Relaxed point defects in AcBaAl6 (P4/nmm)

Each is one defect in a periodic cell, named by the atoms that it adds and removes. Nearby atoms may have rearranged, and its site needn't be the most stable one. Unless it was free, the lattice is the bulk crystal's, which may come from another functional.

One interstitial H atom (Ac2Al12Ba2H), relaxed in r2SCAN with the lattice free:
17
Lattice="4.4976 0 0 0 0 -19.4722 4.4976 4.4976 19.4722" pbc="T T T"
Al 5.625 1.139 -13.956
Al 5.625 1.139 -11.219
Al 3.376 1.139 -9.71
Ba 5.625 1.139 -6.83
Al 3.376 1.139 -3.965
Al 5.625 3.388 -3.979
Al 5.625 1.139 -2.392
Ac 7.873 3.388 -1.252
H 3.376 1.139 0.026
Ac 5.625 1.139 1.303
Al 7.873 3.388 2.443
Al 3.376 1.139 4.016
Al 5.625 3.388 4.03
Ba 7.873 3.388 6.882
Al 5.625 3.388 9.762
Al 7.873 3.388 11.27
Al 7.873 3.388 14.008
